Relaxed surfaces of TiZr2O6 (C2/c)

Miller indices refer to the conventional cell with roughly a = 15.2 Å, b = 5.6 Å, c = 5.9 Å, beta = 104.6°. A slab's termination, or an adsorbate's site, needn't be the most stable one. Unless it was free, the lattice is the bulk crystal's, which may come from another functional.

A (111) slab (36 O, 6 Ti and 12 Zr atoms), relaxed in r2SCAN:
54
Lattice="8.0826 0 0 0.4522 8.1171 0 0 0 24.8756" pbc="T T F"
O 6.553 1.61 7.583
O 4.372 6.875 7.618
O 1.177 4.397 7.704
O 1.482 1.236 8.236
O 4.338 4.08 8.336
O 7.145 6.612 8.387
Zr 7.711 0.302 8.461
Zr 2.476 3.089 8.49
Ti 5.389 5.74 8.567
O 3.914 1.55 8.994
O 1.531 6.851 9.001
Zr 3.324 7.881 9.04
Zr 5.698 2.59 9.094
O 6.813 4.305 9.11
Ti 0.413 5.242 9.111
O 7 1.148 10.084
O 1.761 3.788 10.12
O 4.676 6.448 10.061
O 2.606 0.06 11.138
O 0.314 5.45 11.15
O 5.344 2.851 11.254
Zr 6.685 1.475 12.142
Ti 1.497 4.149 12.074
Zr 4.289 6.77 12.121
O 0.39 2.55 12.226
O 3.17 5.074 12.24
O 6.048 7.827 12.232
O 2.904 2.725 12.636
O 5.685 5.249 12.65
O 0.479 8.089 12.644
Zr 7.473 6.324 12.734
Zr 1.786 1.029 12.754
Ti 4.578 3.65 12.802
O 0.731 4.948 13.621
O 5.761 2.349 13.726
O 3.468 7.739 13.738
O 1.398 1.35 14.814
O 4.314 4.011 14.756
O 7.157 6.65 14.791
Ti 5.662 2.557 15.765
O 7.344 3.494 15.765
Zr 0.376 5.209 15.782
Zr 3.203 8.035 15.836
O 4.543 0.947 15.875
O 2.16 6.249 15.882
Ti 0.686 2.059 16.309
Zr 3.598 4.71 16.386
Zr 6.447 7.497 16.415
O 7.013 1.186 16.489
O 1.736 3.719 16.54
O 4.593 6.563 16.64
O 4.898 3.402 17.172
O 1.702 0.924 17.258
O 7.604 6.189 17.292

A (421) slab (72 O, 12 Ti and 24 Zr atoms), relaxed in r2SCAN:
108
Lattice="11.1405 0 0 -4.2208 10.9962 0 0 0 25.0184" pbc="T T F"
O 3.265 1.274 7.338
O 0.917 2.566 7.338
O -1.847 9.781 7.305
O 1.864 5.002 7.385
O 0.506 8.499 7.401
O -0.401 6.052 7.48
O 3.218 7.519 7.501
O 6.314 10.824 7.524
Zr 1.211 0.511 7.621
O 4.827 3.906 7.62
O 7.787 7.057 7.617
Zr 2.988 3.312 7.742
Ti 1.57 6.874 7.755
Zr -1.541 7.747 7.765
Zr 0.161 10.543 7.776
O 6.229 0.29 7.934
Ti -0.083 4.177 7.87
O 9.317 3.537 8.009
Zr 3.94 7.798 9.376
O 5.945 8.555 9.431
Zr 5.762 10.586 9.423
Ti 6.981 0.516 9.537
Ti 8.414 3.209 9.546
Zr 5.402 4.116 9.523
O 5.162 6.148 9.486
Zr 7.17 6.898 9.494
O 1.836 7.016 9.546
O 3.743 9.859 9.519
O 0.943 0.401 9.569
O 8.754 1.256 9.551
O 6.646 2.457 9.575
O 0.222 4.158 9.573
O 7.413 4.84 9.598
O 3.34 3.357 9.692
O -1.897 7.713 9.701
O -0.038 10.482 9.661
O 6.152 0.226 11.254
O 9.13 3.432 11.294
O 3.518 7.579 11.422
O 7.657 7.153 11.549
Ti 0.051 10.489 11.541
O 6.27 10.713 11.47
Zr 1.281 0.443 11.641
O 4.989 3.997 11.61
Zr -0.061 4.176 11.587
O -0.472 6.212 11.604
Zr 1.527 6.957 11.625
O 3.291 1.158 11.697
Ti -1.574 7.811 11.661
O 0.31 8.592 11.663
O -1.822 9.734 11.732
O 1.072 2.464 11.795
Zr 3.075 3.225 11.77
O 1.89 4.93 11.793
Zr 6.75 0.482 13.249
O 8.753 1.242 13.224
O 3.714 9.773 13.225
O 6.533 2.548 13.321
O 7.426 4.968 13.286
Zr 8.544 3.263 13.377
O 5.294 6.11 13.356
Ti 7.178 6.891 13.358
Zr 4.077 7.745 13.393
O 6.076 8.49 13.415
Zr 5.665 10.526 13.431
O 0.615 10.705 13.408
O -0.666 3.989 13.549
Ti 5.553 4.213 13.478
O -2.053 7.549 13.47
O 2.086 7.123 13.597
O 0.695 0.274 13.724
O 3.672 3.48 13.765
O 6.484 0.349 15.327
O 7.501 6.989 15.318
O 3.179 1.249 15.443
O 8.882 3.305 15.449
O 5.642 4.221 15.358
O -1.809 9.862 15.421
O 5.382 10.545 15.445
Ti 1.411 0.498 15.473
O 1.071 2.45 15.467
Ti 2.844 3.19 15.482
O 1.861 4.843 15.499
O 3.768 7.686 15.472
Zr -1.566 7.805 15.525
O 0.442 8.555 15.533
Zr 0.202 10.586 15.496
Zr -0.158 4.116 15.595
O -0.341 6.147 15.587
Zr 1.664 6.904 15.642
O 0.508 0.169 17.009
O 3.596 3.416 17.085
Ti 5.687 10.525 17.148
Zr 5.443 4.159 17.243
Zr 6.837 0.394 17.276
Zr 7.145 6.955 17.254
Ti 4.034 7.828 17.264
Zr 8.614 3.195 17.398
O -2.183 7.645 17.401
O 0.777 10.796 17.398
O -0.71 3.878 17.495
O 2.386 7.183 17.517
O 6.005 8.65 17.539
O 5.098 6.203 17.617
O 3.74 9.701 17.633
O 8.908 1.14 17.68
O 6.559 2.433 17.68
O 7.451 4.922 17.713

A (310) slab (36 O, 6 Ti and 12 Zr atoms), relaxed in r2SCAN:
54
Lattice="5.8728 0 0 -2.0032 11.1246 0 0 0 24.9931" pbc="T T F"
O -0.624 10.567 7.566
O 2.695 3.291 7.672
O 3.931 6.941 7.767
O -0.115 2.184 8.339
O 1.159 5.964 8.349
O 2.443 9.408 8.343
Zr 5.617 0.075 8.424
Zr 1.066 3.902 8.561
Ti 2.387 7.464 8.573
O 3.668 0.763 9.019
O 4.964 4.624 9.092
O 0.336 8.103 9.146
Zr 0.56 10.134 9.107
Zr 3.888 2.824 9.177
Ti -0.726 6.55 9.153
O 3.28 7.165 10.091
O -1.286 10.874 10.072
O 2.058 3.485 10.202
O -0.408 6.362 11.167
O 0.901 10.138 11.234
O 4.185 2.694 11.322
Zr 3.704 7.005 12.129
Ti 2.453 3.283 12.152
Zr -0.853 10.82 12.154
O 1.365 1.723 12.263
O 2.645 5.204 12.286
O 3.944 9.062 12.285
O 5.094 0.412 12.707
O 0.502 3.894 12.73
O 1.792 7.679 12.708
Ti 5.286 2.333 12.842
Zr 0.716 5.92 12.839
Zr 2.032 9.736 12.865
O 3.554 2.922 13.671
O -1.038 6.602 13.759
O 0.271 10.379 13.826
O -0.192 2.131 14.792
O 1.149 5.867 14.921
O 2.456 9.576 14.902
Zr 3.851 2.792 15.816
O -0.473 8.638 15.847
Ti 0.589 10.191 15.84
O 2.775 0.993 15.901
Zr -0.697 6.606 15.886
O 4.071 4.853 15.974
Zr 0.801 1.714 16.432
Ti 3.349 9.277 16.42
Zr 2.122 5.541 16.569
O -1.296 10.776 16.644
O 1.981 3.432 16.654
O 3.293 7.332 16.65
O 1.805 9.8 17.226
O 5.044 2.325 17.321
O 0.487 6.174 17.428
